Relaxed structures from a DFT study of these cases:
- an O vacancy with 2 N in place of 2 O beside it near the interface of amorphous HfO2 on amorphous InGa3Zn2O8
- an O vacancy near the interface of amorphous HfO2 on amorphous InGa3Zn2O8

They can include metastable forms and reference structures, such as a clean host or a free molecule. Learned potentials proposed many of the starting structures, and made any amorphous part.

A periodic cell (Ga30Hf40In10N2O157Zn20, charge -2), relaxed in r2SCAN:
259
Lattice="11 0 0 0 11 0 0 0 25.96" pbc="T T T"
Ga 0.856 4.841 0.199
O 0.626 1.328 0.356
Ga 1.819 9.34 0.534
O 4.27 10.987 0.645
O 4.507 5.729 0.691
O 0.602 7.98 0.745
O 10.262 5.816 0.933
O 3.462 8.452 0.891
Zn 4.77 1.888 0.989
In 9.727 2.442 1.092
O 7.672 9.964 1.308
Zn 7.283 0.858 1.726
O 1.832 5.501 1.672
O 7.171 5.868 1.694
Zn 7.081 7.971 1.794
In 9.767 9.83 1.83
O 1.016 10.344 1.893
Ga 1.393 1.289 2.113
O 3.147 2.027 2.149
O 6.227 2.609 2.12
Zn 5.741 4.559 2.119
Ga 4.502 9.769 2.085
Ga 0.5 6.771 2.254
O 9.059 7.787 2.288
O 0.578 3.041 2.356
O 9.322 0.865 2.462
O 8.869 3.72 2.534
Ga 8.886 5.598 2.52
In 3.462 6.767 2.466
Zn 2.64 3.836 2.692
O 5.236 8.073 2.834
O 5.754 0.049 2.975
O 1.692 7.859 3.137
O 4.248 4.905 3.354
O 3.317 10.159 3.443
O 10.581 5.794 3.545
Zn 7.576 2.812 3.644
Zn 4.044 0.998 3.685
Ga 1.475 9.664 3.712
Ga 0.173 4.068 3.882
O 1.165 0.755 4.016
O 10.322 9.64 3.965
O 8.152 6.067 4.253
In 10.082 0.796 4.513
O 1.908 4.283 4.537
In 9.084 7.944 4.481
Ga 6.75 10.657 4.461
Ga 5.473 7.89 4.696
O 7.124 8.888 4.65
O 8.008 1.009 4.914
O 3.461 6.902 4.853
O 10.231 2.97 5.015
O 6.582 3.575 5.057
O 3.684 1.965 5.239
Ga 3.482 5.05 5.155
Ga 7.21 5.195 5.529
O 1.622 9.35 5.58
O 5.879 6.436 5.705
O 5.892 0.231 5.987
In 1.911 1.201 5.991
Zn 5.079 2.871 6.142
Ga 2.779 8.06 6.095
O 4.596 8.702 6.325
O 9.74 7.906 6.455
O 10.822 0.332 6.558
Zn 0.015 9.326 6.694
Ga 7.47 1.115 6.771
Ga 10.461 3.395 6.793
O 4.088 4.498 6.823
Ga 4.768 10.379 7.133
O 10.51 5.164 7.223
O 1.102 2.681 7.263
O 7.899 5.218 7.261
O 3.054 0.012 7.401
Zn 5.675 7.25 7.405
O 6.307 2.32 7.574
O 9.099 2.323 7.566
Ga 9.106 6.623 7.624
O 2.067 7.487 7.698
O 8.326 10.766 7.803
Zn 0.939 5.941 8.107
Ga 9.937 0.651 8.225
O 7.403 7.665 8.261
In 7.676 3.617 8.651
Ga 4.235 4.645 8.728
O 0.41 9.795 8.672
O 5.784 10.418 8.657
Zn 1.877 2.456 8.928
O 4.569 6.641 8.875
Ga 7.465 9.441 8.894
Ga 2.226 10.266 8.88
Zn 5.471 1.513 9.208
O 3.813 2.855 9.209
O 10.222 6.894 9.199
O 2.376 5.417 9.432
Ga 2.889 7.379 9.436
O 5.988 4.601 9.625
O 3.516 9.153 9.595
O 2.041 0.681 9.994
Ga 10.749 8.639 10.011
O 9.933 1.06 10.076
O 7.175 2.036 10.094
In 6.363 6.635 10.176
O 8.976 9.341 10.153
O 8.782 4.186 10.389
O 6.458 8.855 10.546
O 1.401 7.777 10.613
O 1.212 2.96 10.695
Ga 9.609 5.84 10.694
Ga 4.882 9.905 10.71
O 4.874 0.729 10.87
Ga 8.32 0.981 11.043
Zn 0.53 0.394 11.107
Ga 1.705 4.742 11.056
O 8.185 6.849 11.193
In 3.32 2.021 11.255
Zn 7.147 3.528 11.507
N 10.975 5.142 11.742
Ga 8.017 8.765 11.698
O 3.279 4.083 11.842
O 5.101 6.706 11.849
O 0.117 9.591 11.809
In 10.351 3.049 11.876
O 7.786 10.721 12.279
O 4.534 9.389 12.437
O 8.386 2.23 12.519
Ga 4.579 5.134 12.512
Ga 1.211 8.122 12.511
O 10.973 1.197 12.797
O 6.045 4.079 12.931
O 2.842 1.006 13
O 2.215 6.498 12.969
Zn 5.746 8.062 13.167
O 10.671 7.482 13.376
O 7.661 8.238 13.413
Zn 10.256 10.295 13.414
Zn 3.488 10.268 13.675
O 0.698 3.52 13.8
Hf 0.46 5.584 13.78
Hf 7.434 0.804 14.09
O 2.122 8.758 14.136
Hf 1.459 1.717 14.226
O 4.277 5.367 14.382
Zn 8.925 7.249 14.509
O 5.785 2.037 14.724
Hf 3.217 7.075 14.768
O 8.872 10.632 14.803
Hf 5.582 4.017 15.026
O 5.001 8.025 14.967
O 0.457 10.745 14.951
O 8.62 2.147 15.247
N 9.991 5.704 15.286
O 6.1 10.646 15.277
O 1.745 5.771 15.421
O 3.093 2.553 15.483
O 7.213 4.993 15.589
O 3.187 10.733 15.558
Hf 9.003 4.043 15.931
Hf 4.598 1.038 16.113
O 0.613 1.853 16.075
Hf 9.938 0.769 16.153
O 7.929 7.827 16.186
Hf 1.496 9.495 16.219
Hf 6.204 8.89 16.426
O 2.784 7.888 16.623
O 10.94 8 16.68
Hf 0.441 6.02 16.906
O 5.331 3.953 17.044
O 10.869 3.97 17.022
Hf 1.895 2.973 17.196
O 10.289 10.325 17.513
O 5.96 1.238 17.617
O 5.462 7.224 17.558
Hf 9.143 8.468 17.737
O 8.4 4.275 17.762
Hf 6.781 5.671 17.782
O 9.482 1.757 17.922
O 3.502 1.861 17.905
O 7.582 9.781 17.861
O 2.163 10.164 17.93
O 2.076 4.848 17.98
O 5.004 9.741 17.965
Hf 3.669 8.159 18.462
O 1.065 1.895 18.731
O 8.214 6.847 18.681
Hf 5.29 2.86 18.815
Hf 10.095 3.592 18.945
O 10.72 5.764 18.865
O 1.667 7.626 19.072
Hf 6.406 10.956 19.217
Hf 10.056 0.366 19.299
Hf 2.673 0.531 19.372
O 6.043 4.814 19.4
O 3.809 6.457 19.627
O 10.1 8.468 19.558
O 6.932 2.125 19.802
Hf 1.744 5.696 19.857
O 4.647 0.958 20.002
O 3.28 9.487 20.131
O 8.852 4.498 20.244
O 0.776 10.808 20.221
O 8.339 10.817 20.152
O 4.184 3.448 20.43
O 0.677 3.968 20.365
Hf 9.443 6.485 20.434
O 9.858 2.054 20.484
Hf 0.941 8.793 20.569
O 6.138 9.751 20.936
O 2.38 1.619 21.189
Hf 4.702 5.343 21.159
Hf 7.619 3.262 21.309
O 0.368 6.805 21.263
O 8.049 7.68 21.311
Hf 0.569 2.312 21.525
O 2.627 5.601 21.698
Hf 8.091 9.62 21.826
Hf 4.372 9.063 21.881
O 10.249 9.496 21.937
Hf 4.22 2.033 22.025
O 6.614 4.9 21.953
O 5.282 7.185 21.993
O 2.28 8.432 22.162
O 9.112 5.683 22.433
O 6.233 2.139 22.506
O 4.236 10.98 22.529
O 4.226 3.993 22.895
Hf 7.228 6.659 22.934
O 8.698 2.816 22.958
O 0.462 3.486 23.124
Hf 1.618 6.741 23.067
O 0.415 0.94 23.221
O 7.201 8.688 23.492
O 8.658 10.758 23.499
Hf 10.658 10.156 23.757
Hf 9.635 4.4 23.894
O 0.286 8.189 23.929
O 3.163 1.722 24.026
O 4.279 8.928 24.016
Hf 7.106 2.186 24.414
O 5.8 5.957 24.439
O 3.108 6.364 24.369
O 0.305 5.784 24.501
Hf 3.906 10.864 24.562
O 6.06 0.299 24.677
Hf 1.256 2.189 24.655
O 8.494 6.509 24.697
Hf 4.137 4.481 24.799
O 1.901 10.273 24.921
O 8.019 3.912 25.082
Hf 7.486 9.959 25.159
O 5.417 2.991 25.376
Hf 4.637 7.449 25.355
Hf 10.183 7.355 25.395
O 10.664 3.49 25.516
O 2.318 3.831 25.458
O 9.6 9.401 25.506
Zn 7.183 5.478 25.806
O 8.211 1.25 25.864
O 6.304 8.363 25.945

A periodic cell (Ga30Hf40In10N2O157Zn20), relaxed in r2SCAN:
259
Lattice="11 0 0 0 11 0 0 0 25.96" pbc="T T T"
O 6.247 8.428 0.007
Ga 0.853 4.833 0.185
O 0.625 1.342 0.391
Ga 1.79 9.367 0.557
O 4.501 5.739 0.748
O 4.286 10.996 0.663
O 0.468 8.102 0.848
O 10.261 5.83 0.937
O 3.422 8.464 0.918
Zn 4.775 1.893 0.996
In 9.738 2.45 1.096
O 7.697 9.981 1.292
Zn 7.286 0.865 1.7
O 1.819 5.528 1.659
O 7.168 5.864 1.693
Zn 7.07 7.983 1.766
In 9.783 9.817 1.81
O 1.041 10.387 1.94
Ga 1.402 1.313 2.136
O 6.224 2.626 2.139
Zn 5.708 4.579 2.088
Ga 4.497 9.784 2.095
O 3.156 2.043 2.177
Ga 0.496 6.784 2.264
O 9.004 7.788 2.324
O 0.586 3.062 2.376
O 9.329 0.868 2.464
Ga 8.875 5.621 2.53
In 3.454 6.779 2.474
O 8.886 3.734 2.55
Zn 2.623 3.858 2.697
O 5.228 8.093 2.847
O 5.766 0.07 2.983
O 1.693 7.866 3.158
O 4.232 4.912 3.374
O 3.336 10.176 3.479
Zn 7.551 2.87 3.636
O 10.571 5.816 3.552
Zn 4.048 1.021 3.707
Ga 1.489 9.679 3.721
Ga 0.151 4.089 3.888
O 10.296 9.653 3.967
O 1.158 0.786 4.052
O 8.149 6.066 4.278
In 10.071 0.811 4.5
In 9.046 7.963 4.48
Ga 6.734 10.681 4.48
O 1.886 4.308 4.553
Ga 5.447 7.912 4.704
O 7.096 8.915 4.686
O 8.008 1.008 4.933
O 3.471 6.926 4.855
O 10.223 2.989 5.032
O 6.58 3.581 5.088
Ga 3.461 5.073 5.157
O 3.669 1.99 5.261
Ga 7.194 5.21 5.551
O 1.609 9.37 5.582
O 5.881 6.468 5.714
O 5.864 0.272 5.989
In 1.886 1.254 6.006
Ga 2.754 8.07 6.087
Zn 5.054 2.905 6.173
O 4.562 8.737 6.321
O 9.728 7.914 6.438
O 10.802 0.353 6.542
Zn 10.996 9.34 6.673
Ga 7.466 1.14 6.779
Ga 10.417 3.417 6.81
O 4.07 4.547 6.821
Ga 4.72 10.417 7.125
O 1.041 2.673 7.298
O 7.908 5.222 7.27
O 10.501 5.167 7.298
O 3.01 0.063 7.408
Zn 5.659 7.282 7.404
O 6.307 2.344 7.577
O 9.076 2.33 7.585
Ga 9.092 6.648 7.622
O 2.016 7.477 7.658
O 8.323 10.781 7.782
Ga 9.945 0.638 8.233
Zn 0.898 5.947 8.233
O 7.402 7.687 8.229
O 0.339 9.869 8.646
O 5.779 10.435 8.614
In 7.647 3.638 8.688
Ga 4.182 4.694 8.747
O 4.552 6.713 8.865
Ga 7.436 9.461 8.855
Ga 2.156 10.371 8.907
Zn 1.793 2.606 8.98
O 3.772 2.883 9.124
Zn 5.461 1.576 9.195
O 10.182 6.972 9.195
Ga 2.863 7.44 9.372
O 2.383 5.497 9.496
O 3.47 9.223 9.499
O 5.948 4.655 9.557
O 1.897 0.75 10.037
Ga 10.692 8.73 10.022
O 9.941 1.083 10.071
O 7.154 2.078 10.132
O 8.907 9.421 10.138
In 6.336 6.649 10.17
O 8.736 4.251 10.406
O 1.381 7.879 10.529
O 6.392 8.852 10.484
Ga 4.842 9.927 10.634
O 1.278 3.134 10.741
Ga 9.569 5.906 10.692
O 4.791 0.739 10.766
Ga 8.327 0.98 11.023
In 3.287 2.069 11.189
O 8.157 6.93 11.18
Zn 0.457 0.392 11.281
Ga 1.818 4.926 11.275
Zn 7.242 3.506 11.647
O 3.464 4.111 11.716
N 10.958 5.251 11.702
Ga 7.911 8.833 11.671
In 10.389 3.147 11.837
O 0.043 9.577 11.819
O 5.178 6.665 11.9
O 7.621 10.743 12.207
O 4.436 9.384 12.34
Ga 1.278 8.112 12.421
O 8.491 2.18 12.49
Ga 4.73 5.065 12.546
O 2.223 6.449 12.768
O 0.12 1.429 12.852
O 2.971 1.09 12.996
O 6.122 4.004 13.07
Zn 5.63 8.119 13.159
O 7.563 8.287 13.398
O 10.731 7.645 13.466
O 1.113 3.797 13.626
Zn 3.447 10.303 13.608
Zn 10.19 9.509 13.733
Hf 0.208 5.654 13.771
O 2.194 8.696 14.05
Hf 7.433 0.74 14.065
Hf 1.613 2.005 14.106
O 4.197 5.253 14.367
Zn 8.381 6.874 14.393
N 9.411 5.284 14.523
Hf 3.15 6.947 14.664
O 8.848 10.553 14.743
O 5.816 1.941 14.798
O 4.922 7.918 14.965
O 0.374 10.509 14.998
O 8.62 2.063 15.216
Hf 5.404 3.87 15.168
O 1.523 5.873 15.347
O 6.092 10.535 15.251
O 3.283 2.624 15.515
O 3.172 10.662 15.525
O 7.053 4.84 15.785
O 0.68 1.885 15.897
Hf 8.981 3.94 15.913
Hf 10.003 0.71 16.02
Hf 4.652 0.875 16.148
Hf 1.584 9.432 16.138
O 7.888 7.682 16.171
Hf 6.165 8.783 16.408
O 2.71 7.657 16.644
O 10.906 7.908 16.689
O 10.949 4.179 16.91
Hf 1.925 2.953 17.17
O 5.205 3.946 17.198
Hf 0.9 6.237 17.228
O 10.075 10.302 17.474
O 5.985 1.189 17.627
O 5.455 7.163 17.614
Hf 9.102 8.374 17.722
O 9.59 1.833 17.772
O 8.457 4.294 17.805
Hf 6.776 5.553 17.838
O 4.893 9.725 17.831
O 3.479 1.742 17.879
O 7.469 9.614 17.876
O 2.061 10.073 17.913
O 2.231 4.774 18.074
Hf 3.708 8.055 18.466
O 1.058 1.871 18.654
O 8.207 6.786 18.73
Hf 5.245 2.771 18.87
Hf 10.148 3.638 18.885
O 10.793 5.704 18.928
O 1.68 7.441 18.988
Hf 10.062 0.419 19.182
Hf 6.426 10.895 19.2
Hf 2.664 0.455 19.338
O 6.141 4.648 19.529
O 10.146 8.353 19.521
O 3.86 6.419 19.721
O 6.929 2.026 19.806
O 4.628 0.9 19.989
Hf 1.812 5.569 20.023
O 3.268 9.403 20.083
O 8.381 10.756 20.069
O 0.73 10.77 20.168
O 8.943 4.478 20.307
O 9.862 2.057 20.404
O 0.757 3.878 20.392
O 4.126 3.423 20.461
Hf 9.46 6.466 20.462
Hf 0.93 8.75 20.512
O 6.134 9.711 20.894
O 2.368 1.521 21.161
Hf 7.597 3.261 21.24
Hf 4.768 5.293 21.233
O 0.427 6.757 21.285
O 8.064 7.669 21.334
Hf 0.553 2.203 21.507
O 2.684 5.583 21.821
Hf 8.095 9.613 21.787
Hf 4.372 9.026 21.88
O 10.276 9.419 21.922
Hf 4.201 1.99 22.033
O 6.662 4.902 22.031
O 5.289 7.165 22.032
O 2.273 8.438 22.134
O 6.216 2.138 22.489
O 9.145 5.743 22.533
O 4.261 10.942 22.533
O 8.703 2.775 22.882
O 4.259 3.958 22.931
Hf 7.233 6.69 22.981
O 0.497 3.413 23.105
Hf 1.633 6.774 23.112
O 0.425 0.901 23.228
O 7.118 8.747 23.446
O 8.672 10.739 23.459
Hf 10.654 10.128 23.734
Hf 9.699 4.304 23.801
O 3.178 1.695 24.016
O 0.346 8.202 23.994
O 4.237 8.902 24.022
Hf 7.098 2.221 24.388
O 3.081 6.354 24.446
O 0.29 5.774 24.501
O 5.776 5.967 24.483
Hf 3.932 10.844 24.569
O 6.077 0.323 24.689
Hf 1.276 2.147 24.666
Hf 4.137 4.482 24.814
O 8.39 6.755 24.786
O 8.034 3.981 24.97
O 1.917 10.313 24.962
Hf 7.49 9.95 25.126
O 5.431 3.01 25.411
Hf 10.174 7.345 25.399
Hf 4.616 7.452 25.384
O 10.666 3.482 25.505
O 2.321 3.803 25.474
O 9.599 9.431 25.49
Zn 7.224 5.495 25.798
O 8.213 1.331 25.868

A periodic cell (Ga30Hf40In10N2O157Zn20, charge +1, net moment 1 μB), relaxed in r2SCAN:
259
Lattice="11 0 0 0 11 0 0 0 25.96" pbc="T T T"
Ga 0.89 4.819 0.235
O 0.648 1.305 0.368
Ga 1.852 9.309 0.558
O 4.561 5.703 0.732
O 4.316 10.975 0.666
O 0.643 7.948 0.778
O 3.509 8.435 0.916
Zn 4.793 1.874 1.009
O 10.286 5.791 0.978
In 9.742 2.433 1.09
O 7.686 9.961 1.336
Zn 7.288 0.854 1.721
O 1.864 5.488 1.711
O 7.21 5.853 1.708
Zn 7.116 7.955 1.803
In 9.786 9.839 1.834
O 1.036 10.329 1.912
Ga 1.413 1.283 2.116
Zn 5.758 4.561 2.128
Ga 4.528 9.762 2.103
O 3.171 2.013 2.176
O 6.245 2.604 2.153
Ga 0.528 6.755 2.289
O 9.094 7.791 2.294
O 0.605 3.034 2.364
O 9.341 0.867 2.473
Ga 8.917 5.576 2.534
In 3.486 6.767 2.473
O 8.899 3.699 2.56
Zn 2.67 3.825 2.717
O 5.261 8.071 2.861
O 5.772 0.052 2.997
O 1.713 7.853 3.169
O 4.268 4.914 3.385
O 3.341 10.151 3.464
O 10.598 5.786 3.578
Zn 4.059 0.99 3.707
Zn 7.584 2.825 3.658
Ga 1.495 9.663 3.716
Ga 0.195 4.059 3.884
O 1.168 0.751 4.028
O 10.311 9.652 3.98
O 8.16 6.076 4.255
In 10.084 0.804 4.507
In 9.09 7.949 4.468
Ga 6.762 10.661 4.477
O 1.924 4.277 4.561
Ga 5.481 7.907 4.714
O 7.135 8.898 4.676
O 8.014 1.011 4.924
O 3.474 6.924 4.877
O 10.257 2.962 5.02
O 6.592 3.583 5.076
Ga 3.481 5.077 5.164
O 3.679 1.948 5.264
Ga 7.205 5.213 5.524
O 1.624 9.377 5.586
O 5.886 6.457 5.719
O 5.884 0.251 5.982
In 1.898 1.194 5.988
Zn 5.061 2.893 6.143
Ga 2.785 8.092 6.098
O 4.599 8.732 6.334
O 9.742 7.91 6.435
O 10.802 0.328 6.547
Zn 0.013 9.327 6.691
Ga 7.449 1.141 6.771
Ga 10.458 3.405 6.793
O 4.088 4.526 6.825
Ga 4.76 10.413 7.138
O 1.073 2.638 7.268
O 7.899 5.248 7.25
O 10.503 5.161 7.251
O 3.036 0.016 7.401
Zn 5.661 7.259 7.418
O 9.073 2.335 7.532
O 6.287 2.344 7.567
Ga 9.072 6.666 7.615
O 2.049 7.54 7.695
O 8.302 10.773 7.77
Zn 0.91 6 8.1
Ga 9.906 0.659 8.192
O 7.383 7.702 8.256
In 7.657 3.644 8.624
Ga 4.214 4.684 8.733
O 0.387 9.83 8.663
O 5.767 10.48 8.658
Zn 1.897 2.486 8.914
O 4.542 6.684 8.882
Ga 7.428 9.48 8.89
Ga 2.206 10.29 8.889
Zn 5.439 1.579 9.233
O 3.802 2.897 9.205
O 10.188 6.97 9.158
O 2.358 5.466 9.402
Ga 2.858 7.42 9.444
O 5.98 4.657 9.59
O 3.497 9.191 9.609
O 2.011 0.714 9.98
O 9.912 1.07 10.012
Ga 10.715 8.691 10.013
O 7.165 2.081 10.067
O 8.933 9.373 10.143
In 6.314 6.675 10.205
O 8.769 4.271 10.318
O 6.39 8.886 10.531
O 1.164 3.007 10.638
Ga 9.569 5.926 10.649
O 1.365 7.838 10.61
Ga 4.838 9.964 10.743
O 4.813 0.791 10.882
Ga 8.332 1.064 11.044
Ga 1.686 4.77 11.019
Zn 0.504 0.412 11.086
O 8.145 6.909 11.206
In 3.241 2.04 11.315
Zn 7.138 3.585 11.47
N 10.973 5.268 11.648
Ga 7.937 8.838 11.685
In 10.316 3.139 11.795
O 3.28 4.126 11.761
O 0.062 9.6 11.829
O 5.034 6.755 11.864
O 7.691 10.778 12.195
O 8.403 2.355 12.454
Ga 4.526 5.173 12.527
Ga 1.153 8.153 12.544
O 4.511 9.525 12.496
O 10.794 1.182 12.693
O 6.02 4.127 12.875
O 2.209 6.555 12.95
O 2.585 1.001 12.992
Zn 5.627 8.116 13.193
O 7.546 8.312 13.405
Zn 10.173 10.373 13.391
O 0.834 3.6 13.473
O 10.63 7.503 13.46
Hf 0.411 5.588 13.706
Zn 3.37 10.348 13.717
Hf 7.147 0.695 14.059
Hf 1.167 1.785 14.192
O 2.056 8.781 14.198
O 5.409 1.891 14.435
O 4.211 5.29 14.413
Zn 8.719 7.146 14.36
N 9.502 5.359 14.643
O 8.745 10.584 14.686
Hf 3.157 7.04 14.768
Hf 5.559 3.882 14.923
O 4.931 7.993 15.007
O 0.395 10.925 15.119
O 6.01 10.605 15.329
O 7.999 2.01 15.372
O 10.544 2.317 15.418
O 1.576 5.808 15.395
O 2.533 2.307 15.608
O 3.192 10.643 15.664
O 7.081 4.748 15.779
Hf 9.068 3.752 15.886
Hf 9.623 0.722 16.099
Hf 4.515 1.104 16.147
Hf 1.477 9.567 16.236
O 7.891 7.628 16.261
Hf 6.18 8.849 16.473
O 4.809 3.259 16.678
O 2.668 7.717 16.704
O 10.916 7.917 16.676
O 0.155 4.18 16.994
Hf 1.947 3.079 17.334
Hf 0.976 6.278 17.267
O 5.455 7.163 17.547
O 10.297 10.338 17.489
O 5.904 1.098 17.628
O 8.716 4.481 17.648
Hf 7.045 5.803 17.626
Hf 9.202 8.457 17.754
O 7.622 9.78 17.761
O 9.35 1.838 17.852
O 3.395 1.745 18.046
O 2.131 10.058 18.006
O 2.384 4.9 18.146
O 5.048 9.614 18.074
O 0.824 1.923 18.538
Hf 3.749 8.043 18.511
Hf 5.291 2.78 18.739
O 6.115 4.617 18.847
O 8.302 6.899 18.768
Hf 10.199 3.641 18.879
O 10.857 5.739 18.953
O 1.715 7.479 19.051
Hf 10.118 0.469 19.207
Hf 6.472 10.912 19.244
Hf 2.756 0.394 19.451
O 10.214 8.419 19.543
O 6.962 2.044 19.769
O 3.904 6.468 19.827
O 4.7 0.889 20.06
Hf 1.827 5.621 20.073
O 8.445 10.752 20.1
O 8.904 4.483 20.195
O 3.303 9.412 20.158
O 0.789 10.844 20.229
O 0.795 3.887 20.36
O 9.859 2.09 20.483
O 4.362 3.464 20.455
Hf 9.519 6.446 20.468
Hf 0.969 8.793 20.579
O 6.213 9.725 20.977
O 2.421 1.655 21.124
Hf 7.716 3.179 21.25
Hf 4.726 5.309 21.339
O 0.456 6.787 21.326
O 8.145 7.669 21.34
Hf 0.577 2.244 21.558
O 6.697 4.889 21.806
Hf 8.177 9.607 21.827
O 2.674 5.543 21.881
Hf 4.43 9.025 21.92
Hf 4.285 1.995 22.017
O 10.355 9.454 21.958
O 5.359 7.165 22.096
O 2.322 8.428 22.196
O 9.174 5.641 22.433
O 6.291 2.119 22.492
O 4.251 10.948 22.536
Hf 7.302 6.641 22.938
O 8.737 2.792 22.965
O 4.304 3.951 22.955
O 0.495 3.448 23.136
O 0.493 0.903 23.234
Hf 1.655 6.774 23.172
O 7.302 8.658 23.513
O 8.736 10.736 23.509
Hf 10.719 10.134 23.79
Hf 9.674 4.372 23.909
O 3.203 1.701 24.035
O 0.316 8.175 23.998
O 4.338 8.911 24.044
Hf 7.144 2.164 24.409
O 3.15 6.353 24.45
O 5.852 5.912 24.455
O 0.341 5.768 24.553
Hf 3.946 10.85 24.579
O 6.102 0.277 24.672
Hf 1.301 2.177 24.673
O 8.547 6.45 24.701
Hf 4.18 4.452 24.861
O 1.946 10.245 24.952
O 8.065 3.87 25.107
Hf 7.534 9.946 25.169
O 5.457 2.961 25.414
Hf 10.198 7.33 25.449
Hf 4.705 7.427 25.371
O 10.706 3.474 25.536
O 2.36 3.804 25.508
O 9.64 9.392 25.558
Zn 7.231 5.438 25.822
O 8.239 1.225 25.879
O 6.373 8.335 25.957
